Relaxed structures: amorphous Si0.7Tb0.3O1.59N0.18 on GaN

The learned potential PET-MAD made the insulator by melting and quenching. DFT then relaxed each cell, the stacks only partly.

A periodic stack with two interfaces, and hydrogen caps where the channel is cut (Ga120H18N129O75Si30Tb13), relaxed in r2SCAN:
385
Lattice="9.5674 5.5237 0 -9.5674 5.5237 0 0 0 47.3192" pbc="T T T"
Ga 1.606 2.68 0.025
Ga 4.802 2.812 0.042
Ga -6.336 5.537 0.027
Ga 0.003 11.039 0.05
Ga 3.154 5.515 0.131
Ga 6.347 5.558 0.088
Ga -1.584 8.263 0.267
N 0.072 7.398 0.522
N -3.171 1.87 0.65
N -7.96 4.646 0.635
N -1.561 4.592 0.585
N 3.197 7.363 0.6
N -0.018 1.839 0.667
N 1.589 4.544 0.656
N -4.736 4.597 0.684
N 4.763 4.616 0.706
N 7.934 4.593 0.674
N -6.321 7.382 0.654
N -3.202 7.395 0.687
Ga -0.007 1.845 2.598
Ga -3.189 1.858 2.593
Ga -7.967 4.602 2.567
Ga -4.775 4.601 2.595
Ga -1.592 4.597 2.555
Ga 1.591 4.588 2.601
Ga 4.779 4.602 2.633
Ga 7.968 4.613 2.634
Ga -6.372 7.363 2.599
Ga -3.204 7.361 2.632
Ga 0.038 7.366 2.557
Ga 3.188 7.377 2.56
N 0 0 3.237
N -4.784 2.762 3.237
N -1.595 2.762 3.237
N 1.595 2.762 3.237
N 4.784 2.762 3.237
N -6.378 5.524 3.237
N -3.189 5.524 3.237
N 0 5.524 3.237
N 3.189 5.524 3.237
N 6.378 5.524 3.237
N -1.595 8.286 3.237
N 1.595 8.286 3.237
Ga 0 0 5.194
Ga -4.784 2.762 5.194
Ga -1.595 2.762 5.194
Ga 1.595 2.762 5.194
Ga 4.784 2.762 5.194
Ga -6.378 5.524 5.194
Ga -3.189 5.524 5.194
Ga 0 5.524 5.194
Ga 3.189 5.524 5.194
Ga 6.378 5.524 5.194
Ga -1.595 8.286 5.194
Ga 1.595 8.286 5.194
N -3.189 1.841 5.835
N 0 1.841 5.835
N 3.189 1.841 5.835
N -7.973 4.603 5.835
N -4.784 4.603 5.835
N -1.595 4.603 5.835
N 1.595 4.603 5.835
N 4.784 4.603 5.835
N 7.973 4.603 5.835
N -3.189 7.365 5.835
N 0 7.365 5.835
N 3.189 7.365 5.835
Ga -3.189 1.841 7.792
Ga 0 1.841 7.792
Ga 3.189 1.841 7.792
Ga -7.973 4.603 7.792
Ga -4.784 4.603 7.792
Ga -1.595 4.603 7.792
Ga 1.595 4.603 7.792
Ga 4.784 4.603 7.792
Ga 7.973 4.603 7.792
Ga -3.189 7.365 7.792
Ga 0 7.365 7.792
Ga 3.189 7.365 7.792
N 0 0 8.432
N -4.784 2.762 8.432
N -1.595 2.762 8.432
N 1.595 2.762 8.432
N 4.784 2.762 8.432
N -6.378 5.524 8.432
N -3.189 5.524 8.432
N 0 5.524 8.432
N 3.189 5.524 8.432
N 6.378 5.524 8.432
N -1.595 8.286 8.432
N 1.595 8.286 8.432
Ga 0 0 10.389
Ga -4.784 2.762 10.389
Ga -1.595 2.762 10.389
Ga 1.595 2.762 10.389
Ga 4.784 2.762 10.389
Ga -6.378 5.524 10.389
Ga -3.189 5.524 10.389
Ga 0 5.524 10.389
Ga 3.189 5.524 10.389
Ga 6.378 5.524 10.389
Ga -1.595 8.286 10.389
Ga 1.595 8.286 10.389
N -3.189 1.841 11.029
N 0 1.841 11.029
N 3.189 1.841 11.029
N -7.973 4.603 11.029
N -4.784 4.603 11.029
N -1.595 4.603 11.029
N 1.595 4.603 11.029
N 4.784 4.603 11.029
N 7.973 4.603 11.029
N -3.189 7.365 11.029
N 0 7.365 11.029
N 3.189 7.365 11.029
H -3.189 1.841 12.049
H 0 1.841 12.049
H 3.189 1.841 12.049
H -7.973 4.603 12.049
H -1.595 4.603 12.049
H 4.784 4.603 12.049
H -3.189 7.365 12.049
H 0 7.365 12.049
H 3.189 7.365 12.049
H -3.189 1.841 16.009
H 0 1.841 16.009
H 3.189 1.841 16.009
H -7.973 4.603 16.009
H -1.595 4.603 16.009
H 4.784 4.603 16.009
H -3.189 7.365 16.009
H 0 7.365 16.009
H 3.189 7.365 16.009
N -3.189 1.841 17.029
N 0 1.841 17.029
N 3.189 1.841 17.029
N -7.973 4.603 17.029
N -4.784 4.603 17.029
N -1.595 4.603 17.029
N 1.595 4.603 17.029
N 4.784 4.603 17.029
N 7.973 4.603 17.029
N -3.189 7.365 17.029
N 0 7.365 17.029
N 3.189 7.365 17.029
Ga 0 0 17.669
Ga -4.784 2.762 17.669
Ga -1.595 2.762 17.669
Ga 1.595 2.762 17.669
Ga 4.784 2.762 17.669
Ga -6.378 5.524 17.669
Ga -3.189 5.524 17.669
Ga 0 5.524 17.669
Ga 3.189 5.524 17.669
Ga 6.378 5.524 17.669
Ga -1.595 8.286 17.669
Ga 1.595 8.286 17.669
N 0 0 19.626
N -4.784 2.762 19.626
N -1.595 2.762 19.626
N 1.595 2.762 19.626
N 4.784 2.762 19.626
N -6.378 5.524 19.626
N -3.189 5.524 19.626
N 0 5.524 19.626
N 3.189 5.524 19.626
N 6.378 5.524 19.626
N -1.595 8.286 19.626
N 1.595 8.286 19.626
Ga -3.189 1.841 20.266
Ga 0 1.841 20.266
Ga 3.189 1.841 20.266
Ga -7.973 4.603 20.266
Ga -4.784 4.603 20.266
Ga -1.595 4.603 20.266
Ga 1.595 4.603 20.266
Ga 4.784 4.603 20.266
Ga 7.973 4.603 20.266
Ga -3.189 7.365 20.266
Ga 0 7.365 20.266
Ga 3.189 7.365 20.266
N -3.189 1.841 22.223
N 0 1.841 22.223
N 3.189 1.841 22.223
N -7.973 4.603 22.223
N -4.784 4.603 22.223
N -1.595 4.603 22.223
N 1.595 4.603 22.223
N 4.784 4.603 22.223
N 7.973 4.603 22.223
N -3.189 7.365 22.223
N 0 7.365 22.223
N 3.189 7.365 22.223
Ga 0 0 22.863
Ga -4.784 2.762 22.863
Ga -1.595 2.762 22.863
Ga 1.595 2.762 22.863
Ga 4.784 2.762 22.863
Ga -6.378 5.524 22.863
Ga -3.189 5.524 22.863
Ga 0 5.524 22.863
Ga 3.189 5.524 22.863
Ga 6.378 5.524 22.863
Ga -1.595 8.286 22.863
Ga 1.595 8.286 22.863
N 0 0 24.82
N -4.784 2.762 24.82
N -1.595 2.762 24.82
N 1.595 2.762 24.82
N 4.784 2.762 24.82
N -6.378 5.524 24.82
N -3.189 5.524 24.82
N 0 5.524 24.82
N 3.189 5.524 24.82
N 6.378 5.524 24.82
N -1.595 8.286 24.82
N 1.595 8.286 24.82
Ga 0.002 1.826 25.444
Ga -1.595 4.615 25.441
Ga 4.793 4.59 25.421
Ga 6.377 7.349 25.449
Ga -4.781 4.606 25.461
Ga 1.621 4.622 25.485
Ga 7.948 4.604 25.475
Ga -6.373 7.366 25.469
Ga -3.196 7.366 25.462
Ga 0 7.378 25.484
Ga 3.185 7.367 25.502
Ga 1.562 10.129 25.509
N 4.818 4.492 27.277
N 0.006 1.839 27.389
N -3.166 1.851 27.396
N -4.791 4.621 27.417
N -1.567 4.632 27.382
N 7.842 4.582 27.374
N -3.225 7.322 27.394
N 1.69 4.665 27.474
N -6.419 7.34 27.461
N -0.006 7.39 27.459
N 3.203 7.398 27.479
N 1.474 10.156 27.476
Ga -1.569 2.756 27.894
Ga 1.57 2.8 27.943
Ga -4.733 2.776 28.018
Ga -6.435 5.476 27.991
Ga 0.043 5.557 27.995
Ga -1.668 8.296 28.035
Ga -3.18 5.545 28.066
Ga -4.789 8.263 28.058
Ga 3.462 5.527 28.15
Ga 9.321 5.533 28.196
Ga 6.269 5.565 28.204
Ga 1.578 8.317 28.166
N 4.803 5.726 29.596
O -1.44 3.266 29.808
N 8.329 5.794 29.78
O -1.888 8.148 29.842
O -4.224 2.995 29.868
O 1.265 2.961 29.88
O -3.051 5.34 29.929
O -6.467 5.356 29.884
O 0.11 5.421 29.939
O -4.911 8.194 29.911
N 1.645 8.407 30.076
Si -2.957 3.831 30.42
Si 0.028 3.876 30.425
Si -7.443 4.341 30.749
Tb 2.994 1.881 31.02
Tb 6.2 4.01 31.013
Tb 3.998 7.088 31.142
Tb -0.342 7.563 31.173
O -8.486 5.517 31.341
Si 8.946 5.553 31.319
O -1.075 9.645 31.934
O -2.767 3.403 31.972
O -0.132 3.677 32.017
O -6.581 3.811 32.085
O -1.133 1.249 32.378
O 5.123 5.55 32.4
O 3.507 3.398 32.52
O 2.608 5.975 32.497
Si -1.378 2.825 32.673
O -5.972 6.197 32.859
O -3.329 8.318 32.943
Si 3.719 4.947 32.996
O -1.124 6.73 33.043
Si -6.343 4.736 33.416
Si -2.238 7.533 33.844
O -1.567 3.161 34.229
O -5.088 4.106 34.224
Tb -5.132 7.766 34.276
O -7.633 4.515 34.426
O 3.972 4.615 34.624
O -3.181 6.557 34.813
O 4.644 7.104 34.967
O -1.563 8.524 35.01
O -0.043 1.054 35.216
O -6.833 7.043 35.258
Si -4.974 3.121 35.512
Tb -2.136 1.37 35.599
Tb -1.917 4.858 35.627
Si 4.432 5.681 35.817
Si 1.317 1.422 35.937
Si 1.833 9.722 36.012
O -3.552 3.344 36.193
O -0.254 6.382 36.157
Si -0.813 7.889 36.275
N 5.951 5.274 36.438
O 0.596 8.754 36.442
O 3.213 8.928 36.417
O 1.157 2.776 36.824
O 3.237 5.895 36.836
O -8.025 5.538 36.955
O -1.347 4.013 37.538
O -1.516 1.343 37.706
Tb 1.507 6.71 37.715
O -1.659 7.8 37.689
Si 6.154 5.064 38.082
Si 1.498 3.258 38.321
Si -1.308 2.745 38.456
O 7.753 4.607 38.629
O 2.974 2.733 38.74
N 5.635 3.537 38.785
N 1.281 4.825 38.799
O 5.56 6.329 38.921
Tb -9.312 5.398 38.968
Si -2.31 8.558 38.987
O 0.242 2.388 39.131
O 0.864 8.583 39.12
O 3.21 7.597 39.574
Si 4.216 3.282 39.726
O -2.13 2.918 39.885
Si 4.395 6.484 40.034
O -7.272 4.824 40.109
Si 2.092 8.72 40.16
N 3.707 4.936 40.263
Si 1.975 4.843 40.356
O -1.813 8.044 40.421
O -4.243 4.455 40.618
O -5.136 7.634 40.771
O -0.533 0.657 40.987
Si -3.383 3.192 40.971
O 1.291 6.158 40.969
O 1.579 3.534 41.174
O 5.217 7.339 41.216
Tb -0.353 2.84 41.52
Tb -5.8 5.719 41.483
O 1.857 8.429 41.762
Si -1.622 8.121 42.076
O -2.517 3.162 42.347
Si 1.153 7.052 42.294
O -0.877 9.567 42.373
Si 8.863 5.616 42.487
O -0.43 7.115 42.542
O -2.945 7.787 42.851
O -6.487 7.029 43.32
N 0.299 1.3 43.404
O -5.375 4.36 43.364
O 4.732 5.331 43.424
O 7.608 6.104 43.484
O 1.92 6.316 43.49
Tb 5.683 7.359 43.728
O 1.549 3.709 43.789
Si 1.78 2.08 44.039
Tb -4.272 6.754 44.237
Si 1.697 5.134 44.56
Si -0.892 1.146 44.705
Si -5.996 4.022 44.864
Si 4.708 4.748 44.887
N 2.148 8.807 45.268
O -1.623 2.401 45.396
O 4.907 3.194 45.428
O -4.704 3.017 45.451
O 3.125 5.098 45.502
O 0.465 5.414 45.51
O 1.601 1.979 45.639
O 9.021 5.441 45.636
O -5.788 5.516 45.597
O -2.886 6.028 45.588
O 5.763 5.737 45.654
Ga 1.709 8.399 46.985
Ga -1.582 2.748 47.274
Ga -4.766 2.774 47.304
Ga -3.173 5.531 47.271
Ga 0.027 5.515 47.27

A periodic stack with two interfaces, and hydrogen caps where the channel is cut (Ga120H18N129O75Si30Tb13), relaxed in r2SCAN:
385
Lattice="9.5674 5.5237 0 -9.5674 5.5237 0 0 0 47.5233" pbc="T T T"
Ga 4.762 2.752 0.049
Ga -6.318 5.516 0.101
Ga 4.756 8.291 0.118
Ga 1.592 8.409 0.096
Ga 6.418 5.534 0.186
N -0.016 1.72 0.468
N -1.507 4.623 0.532
N 1.595 4.584 0.509
N 4.808 4.607 0.619
N -3.22 7.325 0.607
N -1.575 10.116 0.613
N -3.166 1.847 0.657
N 3.186 1.872 0.696
N -4.701 4.606 0.656
N -0.007 7.392 0.736
N 3.145 7.37 0.681
N -7.839 4.682 0.853
Ga -0.003 1.809 2.512
Ga -1.578 4.616 2.535
Ga 1.585 4.604 2.54
Ga 3.183 1.841 2.619
Ga -3.181 1.851 2.623
Ga -4.772 4.613 2.602
Ga 4.779 4.599 2.609
Ga -3.189 7.354 2.573
Ga -0.002 7.363 2.619
Ga 3.171 7.369 2.611
Ga -1.574 10.12 2.591
Ga -7.963 4.614 2.692
N 0 0 3.237
N -4.784 2.762 3.237
N -1.595 2.762 3.237
N 1.595 2.762 3.237
N 4.784 2.762 3.237
N -6.378 5.524 3.237
N -3.189 5.524 3.237
N 0 5.524 3.237
N 3.189 5.524 3.237
N 6.378 5.524 3.237
N -1.595 8.286 3.237
N 1.595 8.286 3.237
Ga 0 0 5.194
Ga -4.784 2.762 5.194
Ga -1.595 2.762 5.194
Ga 1.595 2.762 5.194
Ga 4.784 2.762 5.194
Ga -6.378 5.524 5.194
Ga -3.189 5.524 5.194
Ga 0 5.524 5.194
Ga 3.189 5.524 5.194
Ga 6.378 5.524 5.194
Ga -1.595 8.286 5.194
Ga 1.595 8.286 5.194
N -3.189 1.841 5.835
N 0 1.841 5.835
N 3.189 1.841 5.835
N -7.973 4.603 5.835
N -4.784 4.603 5.835
N -1.595 4.603 5.835
N 1.595 4.603 5.835
N 4.784 4.603 5.835
N 7.973 4.603 5.835
N -3.189 7.365 5.835
N 0 7.365 5.835
N 3.189 7.365 5.835
Ga -3.189 1.841 7.792
Ga 0 1.841 7.792
Ga 3.189 1.841 7.792
Ga -7.973 4.603 7.792
Ga -4.784 4.603 7.792
Ga -1.595 4.603 7.792
Ga 1.595 4.603 7.792
Ga 4.784 4.603 7.792
Ga 7.973 4.603 7.792
Ga -3.189 7.365 7.792
Ga 0 7.365 7.792
Ga 3.189 7.365 7.792
N 0 0 8.432
N -4.784 2.762 8.432
N -1.595 2.762 8.432
N 1.595 2.762 8.432
N 4.784 2.762 8.432
N -6.378 5.524 8.432
N -3.189 5.524 8.432
N 0 5.524 8.432
N 3.189 5.524 8.432
N 6.378 5.524 8.432
N -1.595 8.286 8.432
N 1.595 8.286 8.432
Ga 0 0 10.389
Ga -4.784 2.762 10.389
Ga -1.595 2.762 10.389
Ga 1.595 2.762 10.389
Ga 4.784 2.762 10.389
Ga -6.378 5.524 10.389
Ga -3.189 5.524 10.389
Ga 0 5.524 10.389
Ga 3.189 5.524 10.389
Ga 6.378 5.524 10.389
Ga -1.595 8.286 10.389
Ga 1.595 8.286 10.389
N -3.189 1.841 11.029
N 0 1.841 11.029
N 3.189 1.841 11.029
N -7.973 4.603 11.029
N -4.784 4.603 11.029
N -1.595 4.603 11.029
N 1.595 4.603 11.029
N 4.784 4.603 11.029
N 7.973 4.603 11.029
N -3.189 7.365 11.029
N 0 7.365 11.029
N 3.189 7.365 11.029
H -3.189 1.841 12.049
H 0 1.841 12.049
H 3.189 1.841 12.049
H -7.973 4.603 12.049
H -1.595 4.603 12.049
H 4.784 4.603 12.049
H -3.189 7.365 12.049
H 0 7.365 12.049
H 3.189 7.365 12.049
H -3.189 1.841 16.009
H 0 1.841 16.009
H 3.189 1.841 16.009
H -7.973 4.603 16.009
H -1.595 4.603 16.009
H 4.784 4.603 16.009
H -3.189 7.365 16.009
H 0 7.365 16.009
H 3.189 7.365 16.009
N -3.189 1.841 17.029
N 0 1.841 17.029
N 3.189 1.841 17.029
N -7.973 4.603 17.029
N -4.784 4.603 17.029
N -1.595 4.603 17.029
N 1.595 4.603 17.029
N 4.784 4.603 17.029
N 7.973 4.603 17.029
N -3.189 7.365 17.029
N 0 7.365 17.029
N 3.189 7.365 17.029
Ga 0 0 17.669
Ga -4.784 2.762 17.669
Ga -1.595 2.762 17.669
Ga 1.595 2.762 17.669
Ga 4.784 2.762 17.669
Ga -6.378 5.524 17.669
Ga -3.189 5.524 17.669
Ga 0 5.524 17.669
Ga 3.189 5.524 17.669
Ga 6.378 5.524 17.669
Ga -1.595 8.286 17.669
Ga 1.595 8.286 17.669
N 0 0 19.626
N -4.784 2.762 19.626
N -1.595 2.762 19.626
N 1.595 2.762 19.626
N 4.784 2.762 19.626
N -6.378 5.524 19.626
N -3.189 5.524 19.626
N 0 5.524 19.626
N 3.189 5.524 19.626
N 6.378 5.524 19.626
N -1.595 8.286 19.626
N 1.595 8.286 19.626
Ga -3.189 1.841 20.266
Ga 0 1.841 20.266
Ga 3.189 1.841 20.266
Ga -7.973 4.603 20.266
Ga -4.784 4.603 20.266
Ga -1.595 4.603 20.266
Ga 1.595 4.603 20.266
Ga 4.784 4.603 20.266
Ga 7.973 4.603 20.266
Ga -3.189 7.365 20.266
Ga 0 7.365 20.266
Ga 3.189 7.365 20.266
N -3.189 1.841 22.223
N 0 1.841 22.223
N 3.189 1.841 22.223
N -7.973 4.603 22.223
N -4.784 4.603 22.223
N -1.595 4.603 22.223
N 1.595 4.603 22.223
N 4.784 4.603 22.223
N 7.973 4.603 22.223
N -3.189 7.365 22.223
N 0 7.365 22.223
N 3.189 7.365 22.223
Ga 0 0 22.863
Ga -4.784 2.762 22.863
Ga -1.595 2.762 22.863
Ga 1.595 2.762 22.863
Ga 4.784 2.762 22.863
Ga -6.378 5.524 22.863
Ga -3.189 5.524 22.863
Ga 0 5.524 22.863
Ga 3.189 5.524 22.863
Ga 6.378 5.524 22.863
Ga -1.595 8.286 22.863
Ga 1.595 8.286 22.863
N 0 0 24.82
N -4.784 2.762 24.82
N -1.595 2.762 24.82
N 1.595 2.762 24.82
N 4.784 2.762 24.82
N -6.378 5.524 24.82
N -3.189 5.524 24.82
N 0 5.524 24.82
N 3.189 5.524 24.82
N 6.378 5.524 24.82
N -1.595 8.286 24.82
N 1.595 8.286 24.82
Ga 0.004 1.845 25.434
Ga -4.774 4.615 25.45
Ga -1.6 4.608 25.429
Ga -6.373 7.366 25.446
Ga -0.002 7.351 25.396
Ga 1.602 4.607 25.478
Ga 4.773 4.615 25.513
Ga -3.174 7.373 25.54
Ga 3.162 7.38 25.522
Ga 6.365 7.362 25.451
Ga -1.606 10.119 25.478
Ga 1.586 10.118 25.489
N -0.044 7.216 27.245
N -1.639 4.562 27.347
N -0.021 1.869 27.374
N 3.204 1.853 27.358
N 1.626 4.594 27.432
N 7.918 4.604 27.42
N -4.763 4.658 27.366
N 6.316 7.364 27.404
N 4.73 4.666 27.533
N 3.083 7.456 27.51
N 1.532 10.134 27.461
N -3.154 7.41 27.578
Ga -1.639 2.74 27.895
Ga -4.825 2.828 28.03
Ga 1.593 2.753 28.03
Ga -6.387 5.529 27.985
Ga -0.024 5.452 27.989
Ga 9.495 5.559 28.002
Ga 4.757 2.794 28.093
Ga -3.165 5.518 28.111
Ga 6.357 5.547 28.104
Ga 3.105 5.627 28.153
Ga -1.419 8.278 28.168
Ga 1.295 8.268 28.183
N -0.123 8.353 29.601
O -0.098 4.868 29.738
O -0.435 0.363 29.833
O 1.771 2.367 29.8
O -4.63 3.246 29.795
O -1.688 2.664 29.944
O -2.63 5.32 29.914
N -6.205 5.644 29.88
O 4.363 2.845 29.953
O 6.476 5.843 29.981
O 2.952 5.976 30.046
Si -1.45 4.296 30.409
Si -6.413 7.283 30.369
Si -1.746 1.039 30.587
Si -5.599 4.218 30.628
O 2.599 8.722 30.742
Si 2.515 7.108 31.187
Tb 0.51 9.868 31.158
Tb 4.292 4.706 31.712
Tb -1.351 6.993 31.76
O 1.05 7.019 31.895
O -1.521 9.254 31.934
O 3.11 1.92 31.974
O -1.284 4.398 31.998
O -4.991 4.576 32.053
N -1.5 0.892 32.259
O 3.523 6.75 32.388
O -3.375 6.716 32.524
O -7.88 5.269 32.755
Si 7.566 4.912 32.959
Si -4.306 5.587 33.147
Si -6.997 6.494 33.205
O 5.955 4.872 33.259
Tb -0.74 2.864 33.48
N 3.172 4.388 33.574
O -0.663 7.364 33.876
O 1.573 2.035 34.036
O -5.615 6.167 34.004
O -3.463 4.561 34.066
Tb 1.657 6.486 34.05
O 0.684 4.431 34.389
O -1.246 9.992 34.391
Si 2.061 3.564 34.504
Si -0.712 8.55 34.959
Tb 4.642 4.797 35.147
O -1.892 2.839 35.206
Si -3.089 3.865 35.463
O 3.413 6.698 35.563
O 0.862 8.39 35.581
O -4.369 3.057 36.033
O 2.711 3.487 35.988
O -4.113 8.637 36.348
O -2.752 5.077 36.491
N -1.329 8.235 36.562
Si 4.132 7.611 36.693
Si 0.302 7.799 37.083
O -5.225 5.822 37.335
O 0.778 6.301 37.264
Si -2.853 8.316 37.27
O 5.019 6.438 37.527
Tb 3.329 2.181 37.621
Si -3.717 5.557 37.699
O 3.184 8.489 37.657
O -3.133 7.037 38.231
O 6.554 4.203 38.326
O 0.744 8.7 38.366
O -7.648 5.481 38.484
O 3.808 4.345 38.61
Si 5.098 5.265 38.645
Si 2.206 9.425 38.583
O 1.558 2.684 38.796
Tb 1.239 4.814 38.83
O -3.529 4.44 38.874
O -0.81 4.406 39.112
Si -2.213 4.248 39.803
Tb 0.655 1.094 39.944
Si 7.152 4.433 39.935
N 5.893 5.685 40.101
O 2.745 9.163 40.118
O 8.478 5.27 40.254
O -2.245 2.681 40.398
N -2.179 8.473 40.636
O -2.399 5.502 40.879
O -6.3 6.151 41.02
Si 6.261 7.111 41.006
O 1.332 5.067 41.154
O 4.966 8.025 41.327
Si -6.915 4.643 41.379
Si -2.579 7.031 41.374
O 3.31 3.211 41.572
O -8.446 4.982 41.677
O 0.785 2.421 41.809
Si 1.786 3.724 41.937
Si -5.728 7.279 42.029
O -4.112 7.163 42.076
Tb -0.694 9.405 42.31
O 6.796 6.648 42.48
O -6.11 4.087 42.661
O -1.663 7.076 42.746
Si -4.944 2.989 42.83
O 6.802 4.141 43.331
Tb 0.309 5.911 43.265
O 1.58 4.083 43.511
O -3.674 3.644 43.609
O -6.21 7.06 43.571
O 4.094 7.169 43.58
O -1.168 4.331 43.726
O 0.488 8.11 43.702
Si 7.048 5.672 43.768
Tb 0.055 2.401 43.977
O 8.647 5.853 43.99
Tb -3.233 7.694 44.338
Si -2.498 4.077 44.647
O 6.064 6.027 45.042
Si 4.545 6.75 45.076
Si -6.36 7.143 45.188
Si 0.02 8.111 45.282
O -2.989 5.382 45.515
O 1.744 2.27 45.616
O -1.807 2.891 45.591
O 0.408 6.439 45.632
N -1.639 8.192 45.64
O 3.521 5.705 45.713
O -5.08 8.078 45.692
O -6.209 5.69 45.813
O 4.724 8.137 45.858
N 0.821 9.312 46.147
Ga -3.14 5.495 47.429
Ga 0.077 5.681 47.393
Ga 0.161 10.717 47.371
Ga 1.585 2.691 47.504
Ga -1.59 2.751 47.46
Ga 3.196 5.555 47.493
Ga -1.612 8.255 47.497
